Relaxed crystal structures

BaAl4O7 (C2/c), relaxed in r2SCAN:
{"group": "C2/c", "cell": {"a": 13.199, "b": 9.248, "c": 5.614, "beta": 104.45}, "sites": [["Ba", "4e", 0, 0.1978, 0.25], ["Al", "8f", 0.1239, 0.4351, 0.7849], ["Al", "8f", 0.1736, 0.085, 0.7942], ["O", "4e", 0, 0.4935, 0.25], ["O", "8f", 0.1246, 0.0287, 0.0412], ["O", "8f", 0.1336, 0.2582, 0.6976], ["O", "8f", 0.1878, 0.4488, 0.1092]]}
